Relaxed structures: amorphous SiO2/HfO2 with an oxide layer of 75% Dy and 25% Te

Each slab has the added oxide between SiO2 below and HfO2 above. Learned potentials melted, quenched and relaxed it. DFT then relaxed only its middle, for up to 12 steps.

A slab (Dy6Hf24O109Si24Te2), relaxed in r2SCAN:
165
Lattice="10.5 0 0 0 10.5 0 0 0 30" pbc="T T F"
O 2.688 8.373 5.491
O 5.634 8.903 5.531
O 8.114 7.74 5.588
O 8.917 5.226 5.823
O 0.233 7.231 5.812
O 9.83 2.774 6.036
O 7.098 3.295 6.239
O 2.514 5.866 6.161
Si 4.132 8.754 6.193
O 1.936 1.716 6.311
Si 9.237 6.753 6.251
Si 1.753 7.309 6.338
Si 7.04 8.724 6.335
O 4.581 2.198 6.501
Si 8.638 3.799 6.536
O 4.945 4.82 6.481
O 7.721 10.191 6.554
O 3.812 10.216 6.801
O 10.269 0.332 6.907
Si 0.407 1.832 6.863
Si 5.612 3.394 6.905
Si 3.354 1.25 7.012
Si 3.883 5.871 7.056
O 4.424 7.41 7.081
Si 8.854 0.055 7.667
O 9.16 6.843 7.874
O 6.888 8.104 7.857
O 1.863 7.658 7.958
O 8.757 3.938 8.163
O 0.353 2.418 8.401
O 8.46 1.379 8.517
O 5.71 3.415 8.509
O 3.043 1.366 8.581
O 3.432 5.638 8.611
Si 8.254 7.881 8.728
O 9.001 9.326 8.711
Si 9.342 2.672 8.995
Si 2.546 6.866 9.236
Si 3.361 0.53 9.938
Si 5.571 3.951 10.035
O 4.668 10.008 10.039
O 3.571 7.713 10.11
O 6.388 5.325 10.243
O 8.227 7.211 10.15
O 1.41 6.444 10.361
O 9.222 2.944 10.543
O 2.109 10.213 10.464
O 4.075 4.251 10.605
Si 4.622 8.618 10.88
O 3.816 1.654 11.041
O 6.277 2.852 10.996
Si 7.021 6.585 10.992
O 5.987 7.81 11.062
O 7.275 0.286 11.397
O 1.583 3.303 11.466
Si 2.917 4.096 11.715
Si 6.824 1.721 11.967
Si 1.305 6.51 12.013
O 9.305 8.547 12.331
O 10.494 0.802 12.38
Dy 10.164 3.036 12.39
O 7.709 6.274 12.417
O 2.501 5.473 12.505
O 4.189 8.77 12.48
Dy 1.721 9.938 12.475
Si 4.041 1.772 12.612
O 10.29 6.015 12.555
Hf 8.806 10.426 12.638
O 1.549 7.878 12.757
O 8.078 2.061 12.929
O 3.76 3.345 12.984
Si 9.037 7.069 12.986
O 5.582 1.456 13.087
O 3.208 0.72 13.45
Si 4.895 8.012 13.806
O 4.828 6.436 13.98
O 6.291 8.899 14.058
O 8.704 7.424 14.519
O 8.875 0.127 14.724
O 9.765 2.9 14.711
Dy 3.745 4.673 14.893
Dy 4.787 0.213 15.091
O 4.079 8.592 15.139
O 1.694 4.565 15.413
Te 8.14 1.873 15.512
Hf 7.725 8.876 15.586
O 3.845 2.308 15.675
O 2.44 0.073 15.88
O 6.808 0.265 16.087
Hf 0.16 3.836 16.28
Si 2.701 1.526 16.52
O 4.822 5.368 16.745
O 9.431 5.467 16.706
O 6.518 7.918 16.826
O 9.523 8.408 16.805
O 1.305 2.24 16.915
O 2.465 6.913 16.882
Hf 4.511 7.494 16.912
Dy 1.526 8.917 17.049
O 9.059 2.277 17.123
O 3.663 9.08 17.837
Te 9.081 6.873 17.859
O 3.236 1.355 18.058
O 0.776 4.245 18.316
O 6.851 3.592 18.43
Hf 2.225 5.665 18.485
Hf 5.285 4.632 18.636
O 0.41 7.014 18.591
O 3.35 3.977 18.837
O 4.257 6.649 18.846
O 1.314 10.114 18.858
Hf 1.823 2.513 19.032
O 8.71 10.044 19.171
O 5.324 0.239 19.291
Dy 8.737 3.295 19.454
Hf 3.422 10.292 19.548
O 0.027 1.957 19.807
O 9.168 5.412 20.062
Hf 7.001 10.46 20.088
Hf 10.324 10.429 20.166
O 5.884 5.504 20.358
O 1.902 5.663 20.482
O 2.605 1.462 20.58
Hf 5.104 7.301 20.585
O 3.353 8.59 20.626
O 7.749 1.698 20.689
Hf 0.126 6.653 20.668
O 6.713 8.549 20.676
O 0.148 8.585 20.829
O 3.961 3.441 22.28
O 9.212 3.433 22.282
O 3.967 6.933 22.28
O 9.216 6.936 22.279
O 3.966 10.431 22.282
O 9.215 10.433 22.281
O 1.436 3.434 22.477
O 6.686 3.434 22.476
O 1.442 6.936 22.471
O 6.691 6.936 22.479
O 1.439 10.435 22.477
O 6.689 10.433 22.473
Hf 2.552 1.685 22.766
Hf 7.803 1.684 22.766
Hf 2.554 5.185 22.764
Hf 7.803 5.184 22.765
Hf 2.558 8.685 22.765
Hf 7.807 8.684 22.767
Hf 5.215 3.434 23.863
Hf 10.466 3.433 23.866
Hf 5.22 6.934 23.865
Hf 10.473 6.934 23.861
Hf 5.223 10.432 23.864
Hf 10.47 10.432 23.865
O 3.926 1.69 24.234
O 9.175 1.685 24.238
O 3.923 5.187 24.24
O 9.176 5.187 24.236
O 3.931 8.683 24.239
O 9.182 8.686 24.239
O 1.116 1.683 24.293
O 6.366 1.683 24.289
O 1.116 5.185 24.287
O 6.365 5.183 24.29
O 1.122 8.683 24.288
O 6.372 8.686 24.291

A slab (Dy6Hf24O109Si24Te2), relaxed in r2SCAN:
165
Lattice="10.5 0 0 0 10.5 0 0 0 30" pbc="T T F"
O 8.064 9.692 5.436
O 6.904 7.275 5.678
O 8.141 2.042 5.878
O 1.685 6.778 5.947
O 1.143 9.414 5.941
O 9.667 7.594 5.952
O 4.306 6.373 6.074
Si 8.178 8.204 6.142
O 1.596 1.596 6.255
O 2.412 4.269 6.315
Si 8.206 0.493 6.431
Si 0.683 7.931 6.475
O 10.346 3.455 6.63
Si 2.838 5.842 6.601
Si 5.647 7.048 6.73
Si 0.858 0.258 6.823
O 9.749 0.4 6.945
Si 1.409 3.101 6.888
Si 8.802 3.103 6.954
O 8.108 4.556 7.129
O 6.993 0.261 7.526
O 5.395 8.51 7.459
O 7.948 8.412 7.762
O 6.148 6.028 7.878
O 0.767 7.976 8.106
O 2.857 6.079 8.195
Si 6.639 9.309 8.195
O 1.36 10.481 8.346
O 8.52 2.298 8.351
Si 7.375 5.182 8.446
O 1.627 2.932 8.475
Si 0.899 9.18 9.196
O 6.852 3.969 9.38
O 8.248 6.125 9.452
O 9.792 9.472 9.638
O 6.258 9.627 9.704
Si 8.155 2.897 9.812
Si 2.749 5.647 9.753
Si 0.972 3.346 9.895
O 1.359 4.89 10.067
O 9.865 3.237 10.221
O 4.042 4.732 10.255
O 2.687 6.891 10.731
O 1.275 8.956 10.762
O 1.761 2.369 10.93
Si 8.17 6.657 11.005
O 7.863 1.99 11.06
Si 10.105 8.89 11.135
Si 6.001 9.024 11.175
O 9.604 7.359 11.342
O 7.044 7.802 11.269
O 4.494 8.505 11.321
O 7.773 5.389 11.925
Te 4.748 4.516 12.05
Si 3.458 7.5 12.001
Dy 9.693 1.547 12.187
O 4.132 1.552 12.234
Si 2.623 2.235 12.339
O 9.593 9.854 12.288
O 6.101 10.189 12.279
O 3.093 3.802 12.729
O 4.333 6.231 12.665
O 2.553 8.145 13.121
Si 5.283 0.761 13.183
O 1.454 1.613 13.23
Si 7.98 5.351 13.613
O 6.492 1.647 13.845
O 9.394 4.547 13.811
O 8.107 6.885 14.055
O 9.164 1.301 14.216
O 6.703 4.587 14.263
O 4.364 0.19 14.371
O 0.48 7.124 14.418
Si 1.633 8.285 14.48
Dy 9.147 8.644 14.54
O 0.763 9.665 14.5
Si 7.669 1.093 14.903
O 7.423 10.012 15.121
Hf 0.304 5.137 15.185
Hf 0.751 1.146 15.268
O 0.893 3.168 15.462
O 2.252 5.409 15.823
O 2.538 8.228 15.766
Si 4.159 0.74 15.914
O 4.677 2.316 16.046
O 2.561 1.069 16.146
O 5.301 7.406 16.073
O 7.625 1.958 16.272
Dy 6.292 3.774 16.308
O 9.756 5.404 16.749
Hf 3.596 6.815 16.653
O 9.035 8.453 16.698
O 10.17 0.726 16.788
Dy 2.731 3.434 16.772
O 4.873 10.247 16.921
Dy 6.615 8.84 16.954
O 4.463 4.874 17.104
Hf 8.828 1.356 18.102
Hf 10.258 8.611 18.251
O 1.621 9.377 18.341
O 8.867 3.355 18.364
O 7.365 10.497 18.371
O 1.27 3.776 18.462
O 6.256 3.651 18.608
O 6.241 6.69 18.646
Hf 10.108 4.931 18.656
O 0.612 6.774 18.694
O 3.453 6.874 18.686
O 3.679 2.903 19.027
Te 4.903 1.368 19.14
Hf 4.9 5.233 19.107
O 10.012 10.413 19.296
O 8.798 8.077 19.61
O 3.545 0.37 19.927
Hf 1.574 10.347 20.039
O 8.65 5.233 20.081
O 8.424 1.729 20.178
Hf 7.544 3.495 20.175
Hf 2.018 6.755 20.169
Hf 2.104 3.46 20.306
Hf 7.332 6.909 20.287
Dy 8.057 10.06 20.426
O 3.353 5.12 20.458
O 1.083 1.75 20.703
O 5.834 1.849 20.717
O 0.822 5.08 20.679
O 6.126 5.119 20.788
O 1.095 8.527 20.792
O 6.354 8.596 20.812
O 2.061 3.382 22.413
O 7.317 3.379 22.421
O 2.066 6.878 22.413
O 7.317 6.872 22.418
O 2.061 10.375 22.412
O 7.311 10.382 22.42
O 4.787 3.378 22.607
O 10.037 3.382 22.617
O 4.789 6.878 22.615
O 10.038 6.882 22.61
O 4.785 10.381 22.615
O 10.031 10.379 22.605
Hf 0.647 1.628 22.893
Hf 5.902 1.63 22.904
Hf 0.652 5.133 22.898
Hf 5.904 5.128 22.901
Hf 0.651 8.632 22.895
Hf 5.899 8.63 22.901
Hf 3.314 3.378 23.997
Hf 8.565 3.379 24.008
Hf 3.313 6.877 24.001
Hf 8.567 6.879 24.003
Hf 3.311 10.378 24
Hf 8.565 10.378 24.002
O 2.014 1.628 24.366
O 4.456 1.633 24.425
O 7.267 1.633 24.38
O 9.709 1.624 24.421
O 2.016 5.134 24.376
O 4.458 5.124 24.42
O 7.268 5.128 24.379
O 9.711 5.134 24.426
O 2.018 8.63 24.37
O 4.459 8.628 24.425
O 7.27 8.628 24.371
O 9.712 8.631 24.423

A slab (Dy6Hf24O109Si24Te2), relaxed in r2SCAN:
165
Lattice="10.5 0 0 0 10.5 0 0 0 29" pbc="T T F"
O 3.106 8.949 5.041
O 0.48 10.253 5.07
O 5.95 8.423 5.192
O 4.925 0.256 5.521
O 8.492 9.428 5.628
Si 4.584 9.181 5.718
O 8.967 1.576 5.77
Si 1.683 9.349 5.764
Si 9.61 0.079 5.948
O 7.892 6.78 5.867
Si 7.364 8.308 6.036
O 0.907 7.991 6.157
O 6.48 2.259 6.284
O 8.209 4.13 6.46
O 10.202 5.732 6.579
Si 5.309 1.259 6.725
Si 8.014 2.541 6.692
Si 8.597 5.654 6.811
O 3.987 2.076 7.094
O 2.145 10.183 7.076
Si 0.682 6.831 7.235
O 4.511 8.769 7.313
O 10.131 0.107 7.506
O 2.105 6.207 7.607
O 7.072 8.589 7.619
O 5.833 0.377 7.988
Si 1.116 0.447 8.069
O 1.533 2.036 8.054
O 8.243 2.182 8.264
Si 3.064 2.583 8.292
Si 5.747 9.278 8.258
O 3.358 4.165 8.36
O 8.265 6.064 8.361
O 0.012 7.313 8.64
Si 2.675 5.5 8.927
Si 9.125 7.022 9.392
O 3.809 6.49 9.542
O 1.418 10.377 9.494
O 3.513 1.944 9.707
O 5.323 8.73 9.707
Si 7.973 1.558 9.774
O 8.744 8.549 9.785
O 1.667 5.105 10.145
O 9.245 0.631 10.232
O 6.708 0.596 10.339
Si 4.246 7.756 10.478
O 9.326 6.184 10.734
O 2.883 8.625 10.798
O 7.493 2.703 10.905
Si 9.298 9.613 10.891
Si 1.826 9.821 10.921
Si 3.336 1.939 11.304
O 0.349 9.391 11.484
Si 6.442 1.605 11.625
Si 1.722 4.676 11.719
O 2.529 0.573 11.753
O 2.507 3.242 11.83
O 4.921 7.245 11.826
O 4.864 1.916 11.859
O 8.329 9.344 12.135
O 0.209 4.614 12.293
Si 9.419 5.633 12.25
O 2.516 5.803 12.59
O 8.035 5.047 12.713
Dy 6.037 5.726 12.967
O 6.987 1.091 13.06
O 9.809 6.928 13.245
O 6.921 7.691 13.678
O 2.735 8.335 13.757
O 5.209 3.975 13.881
Si 2.8 6.692 13.911
Te 8.663 8.4 13.882
O 4.375 6.565 14.433
Dy 5.047 8.752 14.435
Te 1.651 9.959 14.636
Si 7.124 0.971 14.683
O 3.479 10.43 15.098
O 8.562 1.515 15.203
O 1.972 6.225 15.217
O 6.935 9.933 15.193
O 5.844 1.791 15.281
Si 5.629 3.443 15.316
O 8.642 7.397 15.611
O 1.377 1.141 15.764
O 6.89 4.189 15.934
O 0.963 8.883 16.009
Dy 0.004 6.579 16.237
Hf 10.044 1.895 16.448
O 4.304 3.421 16.372
O 0.415 3.641 16.454
O 4.857 8.272 16.527
Hf 3.466 1.471 16.579
Dy 3.87 6.295 16.646
Dy 7.788 8.719 17.269
O 4.9 0.712 17.716
O 9.988 0.281 17.808
O 9.818 8.043 17.896
O 2.522 0.016 18.011
Dy 7.584 4.543 17.957
O 9.834 5.431 18.016
O 2.534 7.846 17.951
O 2.621 2.613 18.085
O 2.489 5.203 18.11
O 5.377 5.502 18.08
O 7.542 6.796 18.092
O 9.263 2.728 18.241
Hf 0.903 9.163 18.341
Hf 4.245 9.161 18.314
Hf 0.789 4.007 18.463
O 6.218 2.928 18.742
Hf 4.35 3.869 18.712
O 6.199 9.112 18.751
Hf 5.845 1.142 19.601
Hf 9.629 1.25 19.632
Hf 2.516 1.294 19.741
Hf 2.515 6.563 19.734
Hf 9.439 6.751 19.68
O 4.305 7.645 19.71
O 0.797 2.488 19.844
Hf 6.357 7.088 19.754
O 0.83 7.792 19.878
O 7.771 0.591 19.962
O 4.194 2.371 20.104
O 0.772 5.235 20.145
O 7.778 5.341 20.138
O 0.764 10.432 20.063
O 4.154 10.369 20.124
O 3.983 5.076 20.238
O 8.022 8.03 20.266
O 2.503 1.128 21.801
O 6.004 1.128 21.805
O 9.504 1.129 21.804
O 2.505 6.38 21.81
O 6.004 6.376 21.808
O 9.507 6.38 21.807
O 6.006 3.849 22.001
O 2.507 3.852 22
O 9.507 3.853 22.005
O 2.507 9.101 22.003
O 6.007 9.099 21.999
O 9.505 9.101 22.001
Hf 0.757 4.967 22.292
Hf 4.257 4.966 22.29
Hf 7.757 4.964 22.289
Hf 0.755 10.215 22.286
Hf 4.258 10.213 22.285
Hf 7.758 10.215 22.288
Hf 2.506 2.377 23.387
Hf 6.006 2.377 23.391
Hf 9.506 2.377 23.39
Hf 2.505 7.63 23.395
Hf 6.006 7.628 23.391
Hf 9.505 7.629 23.392
O 0.756 1.082 23.758
O 4.256 1.082 23.755
O 7.757 1.081 23.762
O 0.759 3.523 23.814
O 4.256 3.523 23.815
O 7.755 3.523 23.816
O 0.755 6.334 23.766
O 4.258 6.332 23.763
O 7.756 6.332 23.761
O 0.755 8.776 23.814
O 4.257 8.774 23.815
O 7.754 8.774 23.816

A slab (Dy6Hf24O109Si24Te2), relaxed in r2SCAN:
165
Lattice="10.5 0 0 0 10.5 0 0 0 29" pbc="T T F"
O 5.563 3.87 5.077
O 8.309 4.967 5.091
O 2.836 3.386 5.311
O 0.028 6.51 5.35
O 0.514 9.245 5.466
O 0.252 3.848 5.574
O 1.137 1.319 5.769
Si 7.028 4.199 5.779
Si 9.777 5.136 5.813
O 6.629 0.207 5.971
O 9.182 0.542 5.99
O 7.637 2.713 5.987
Si 1.472 2.885 6.047
Si 4.324 3.213 5.953
O 4.456 1.588 6.082
O 4.326 9.26 6.13
Si 0.607 7.782 6.181
Si 0.201 0.11 6.301
Si 5.103 0.162 6.523
Si 7.81 1.194 6.487
O 2.194 7.564 6.499
O 6.644 5.121 7.074
Si 3.623 8.075 7.069
O 4.559 6.758 7.283
O 4.365 4.037 7.375
O 9.522 5.233 7.4
O 10.154 7.907 7.504
O 1.792 2.909 7.639
Si 5.218 5.362 7.842
O 0.399 10.289 7.923
O 5.194 0.178 8.131
O 7.838 1.337 8.088
O 3.38 8.829 8.495
Si 10.381 8.952 8.736
Si 9.407 4.69 8.91
Si 1.646 3.807 8.973
O 1.793 5.465 9.146
O 0.071 3.616 9.235
O 8.075 3.816 9.19
Si 4.297 9.913 9.281
O 5.116 5.369 9.437
Si 7.955 2.193 9.476
O 0.988 8.108 9.573
O 9.126 9.238 9.684
O 9.77 6.011 9.803
O 3.217 0.432 9.908
Si 0.818 6.54 9.942
O 2.625 3.061 9.992
O 6.517 1.978 10.223
O 9.223 1.79 10.441
O 5.18 9.218 10.449
Si 2.826 1.685 10.82
Si 4.767 5.304 11.035
O 7.381 7.903 11.174
Si 8.593 8.954 11.194
O 1.335 1.392 11.467
O 1.104 6.638 11.542
Si 5.747 2.499 11.554
O 5.777 4.112 11.583
O 5.158 6.773 11.59
Si 5.828 8.238 11.595
O 4.202 1.957 11.718
Si 10.324 2.088 11.657
O 3.343 4.984 11.658
O 7.861 10.298 11.718
O 0.1 3.603 12.043
O 9.831 8.553 12.163
O 6.72 1.973 12.797
Dy 1.577 4.861 12.835
Si 0.59 7.7 12.764
Si 7.95 0.849 12.917
O 9.496 1.409 12.935
O 5.715 8.83 13.091
O 1.837 8.451 13.392
O 0.186 6.572 13.869
Te 5.854 5.548 14.263
O 7.741 0.286 14.398
O 7.561 6.185 14.504
O 2.352 4.672 14.876
O 4.805 0.483 15.022
O 1.239 0.956 15.134
O 4.872 6.953 15.125
Hf 5.53 8.982 15.078
Dy 6.408 1.914 15.438
O 6.033 4.059 15.404
Dy 2.023 7.53 15.422
Dy 9.659 0.489 15.638
Dy 9.15 6.903 15.84
Hf 2.919 0.651 15.953
O 0.233 8.732 16.006
O 7.282 8.684 16.028
O 3.637 9.043 16.051
O 8.384 2.17 16.332
Te 1.322 4.185 16.379
O 0.631 5.949 16.37
O 2.989 2.53 16.73
O 8.83 5.382 17.485
O 5.677 2.304 17.575
O 2.508 4.869 17.711
Dy 7.504 3.739 17.805
O 2.162 7.718 17.785
O 5.632 10.174 17.811
O 2.22 10.404 17.766
O 9.355 10.383 17.757
O 5.618 4.942 17.891
O 5.588 7.688 17.899
O 9.136 7.837 17.904
Hf 4.148 3.61 18.122
Hf 7.301 8.804 18.137
Hf 0.402 8.857 18.117
Hf 3.913 8.787 18.239
O 0.469 2.092 19.071
Hf 5.786 1.016 19.281
O 7.6 2.095 19.312
Hf 9.162 6.191 19.331
Hf 9.292 1.048 19.398
Hf 2.123 1.064 19.445
O 3.899 2.099 19.443
Hf 2.05 6.179 19.385
Hf 5.664 6.241 19.404
O 3.839 7.306 19.639
O 0.419 7.423 19.563
O 7.398 7.372 19.594
O 3.905 4.78 19.835
O 0.419 4.945 19.806
O 7.497 4.857 19.825
O 0.496 10.113 19.817
O 3.901 10.085 19.812
O 7.433 10.111 19.758
O 2.179 0.74 21.464
O 5.684 0.738 21.463
O 9.183 0.741 21.464
O 2.188 5.99 21.477
O 5.687 5.989 21.477
O 9.19 5.995 21.483
O 2.183 3.463 21.668
O 5.686 3.462 21.666
O 9.186 3.467 21.672
O 2.188 8.71 21.661
O 5.686 8.708 21.661
O 9.187 8.713 21.669
Hf 0.438 9.829 21.945
Hf 3.937 9.827 21.943
Hf 7.435 9.826 21.947
Hf 0.436 4.581 21.965
Hf 3.936 4.578 21.957
Hf 7.436 4.581 21.962
Hf 2.183 1.988 23.052
Hf 5.684 1.988 23.05
Hf 9.183 1.988 23.053
Hf 2.189 7.244 23.059
Hf 5.687 7.242 23.06
Hf 9.189 7.245 23.066
O 0.431 0.694 23.421
O 3.934 0.695 23.415
O 7.433 0.694 23.42
O 0.444 5.948 23.44
O 3.939 5.947 23.432
O 7.437 5.947 23.437
O 0.434 3.135 23.486
O 3.934 3.136 23.481
O 7.433 3.136 23.485
O 0.441 8.391 23.479
O 3.938 8.392 23.48
O 7.435 8.39 23.481

A slab (Dy6Hf24O109Si24Te2), relaxed in r2SCAN:
165
Lattice="10.5 0 0 0 10.5 0 0 0 29" pbc="T T F"
O 8.124 0.929 5.077
O 7.974 6.078 5.221
O 0.269 1.223 5.349
O 9.106 3.44 5.278
O 7.489 8.835 5.295
O 5.513 0.102 5.391
Si 9.298 1.867 5.715
Si 7.098 10.354 5.739
O 2.879 0.58 5.89
O 4.642 2.486 5.982
Si 8.251 4.642 6
O 5.643 7.14 6.015
Si 7.268 7.373 5.975
O 6.774 4.021 6.2
O 4.247 4.987 6.237
O 1.047 9.253 6.154
Si 1.318 0.357 6.27
Si 4.408 0.924 6.274
O 2.831 7.26 6.333
Si 5.257 3.793 6.669
Si 4.265 6.544 6.657
Si 1.547 7.996 7.06
O 9.171 1.807 7.336
O 0.276 7.023 7.343
O 7.22 0.104 7.351
O 9.016 5.047 7.389
O 8.074 7.434 7.408
O 1.049 0.831 7.807
O 4.71 0.629 7.864
Si 9.333 6.546 7.963
O 5.75 8.758 8.168
O 5.366 3.629 8.281
O 4.401 6.579 8.279
Si 6.03 10.327 8.405
Si 10.263 1.562 8.488
O 2.059 8.61 8.468
O 2.837 3.448 8.841
O 0.297 2.992 9.039
Si 5.207 7.626 9.176
Si 4.385 3.335 9.515
O 9.106 6.607 9.595
O 9.589 0.798 9.751
Si 1.622 3.25 9.904
O 6.326 0.035 9.964
O 6.44 6.959 9.956
Si 2.483 8.421 10.019
O 4.577 1.903 10.121
O 4.154 8.364 10.174
O 8.2 3.043 10.338
O 1.939 6.98 10.483
Si 7.912 7.214 10.581
O 4.666 4.345 10.789
Si 8.845 1.723 10.881
O 1.837 1.955 10.936
O 1.24 4.515 10.877
O 8.096 8.806 10.857
O 2.154 9.689 10.884
Dy 3.894 0.386 11.309
Si 7.095 9.992 11.29
Si 1.491 5.956 11.637
O 7.975 0.714 11.834
Dy 9.026 4.503 11.793
O 9.967 2.352 11.951
O 7.985 6.512 12.011
Si 5.283 3.942 12.268
O 0.072 6.357 12.268
O 5.853 9.602 12.27
Si 0.97 1.86 12.37
O 6.882 4.034 12.463
O 2.542 5.958 12.846
O 4.573 2.622 12.9
O 0.717 0.391 13.045
O 4.907 5.26 13.25
O 3.278 0.22 13.391
O 1.692 2.806 13.389
Dy 7.09 5.743 13.991
Dy 10.251 7.67 14.012
Te 4.938 8.834 13.98
O 9.054 4.547 14.054
Si 3.496 5.536 14.089
Si 1.847 10.436 14.177
O 1.533 8.896 14.548
Hf 3.364 2.353 14.585
O 6.287 7.762 14.713
O 3.089 4.26 14.928
O 5.508 10.347 14.855
Te 8.854 1.434 14.954
O 3.779 6.753 15.109
O 0.749 6.338 15.339
O 2.07 0.963 15.39
O 9.159 10.162 15.447
O 8.755 6.821 15.457
O 6.306 5.102 15.811
O 7.293 1.915 15.87
Hf 9.737 5.049 15.856
O 4.796 2.384 16.092
O 9.907 2.602 16.089
Dy 2.055 7.746 16.516
Hf 5.66 0.6 16.733
Hf 5.358 6.716 16.811
O 4.159 8.41 16.899
Hf 6.13 3.585 17.172
O 8.168 4.293 17.44
O 4.491 4.912 17.366
Dy 8.791 8.396 17.372
O 0.468 4.609 17.466
O 0.481 9.014 17.481
O 7.174 9.89 17.466
O 7.119 6.876 17.805
O 4.186 0.23 17.901
Hf 10.238 2.762 18.117
O 6.403 1.821 18.321
O 1.184 1.514 18.385
O 2.257 6.613 18.468
O 9.529 6.692 18.792
O 9.151 1.369 18.905
O 4.801 7.089 18.871
Hf 4.165 9.097 18.93
Hf 0.562 10.279 19.04
Hf 7.892 5.472 19.08
Hf 7.481 0.335 19.227
Hf 3.928 5.367 19.199
Hf 0.704 5.621 19.203
O 5.997 4.466 19.368
O 9.185 9.423 19.541
O 9.538 4.158 19.665
O 2.271 4.286 19.703
O 2.287 9.336 19.656
O 5.935 9.488 19.752
O 0.612 0.154 21.303
O 4.111 0.161 21.3
O 7.612 0.161 21.302
O 0.615 5.404 21.307
O 4.112 5.412 21.304
O 7.611 5.413 21.307
O 0.614 2.878 21.497
O 4.113 2.886 21.5
O 7.616 2.887 21.495
O 0.612 8.128 21.488
O 4.113 8.135 21.502
O 7.611 8.135 21.5
Hf 2.362 3.999 21.79
Hf 5.864 4.004 21.785
Hf 9.366 4.002 21.788
Hf 2.361 9.248 21.781
Hf 5.862 9.252 21.787
Hf 9.363 9.25 21.782
Hf 0.612 1.41 22.888
Hf 4.111 1.413 22.886
Hf 7.613 1.417 22.884
Hf 0.612 6.665 22.886
Hf 4.112 6.663 22.891
Hf 7.612 6.667 22.891
O 2.361 0.118 23.253
O 5.859 0.123 23.256
O 9.361 0.12 23.255
O 2.36 2.56 23.318
O 5.865 2.563 23.31
O 9.363 2.562 23.315
O 2.365 5.371 23.261
O 5.86 5.372 23.259
O 9.363 5.373 23.26
O 2.357 7.813 23.312
O 5.863 7.814 23.319
O 9.366 7.815 23.311
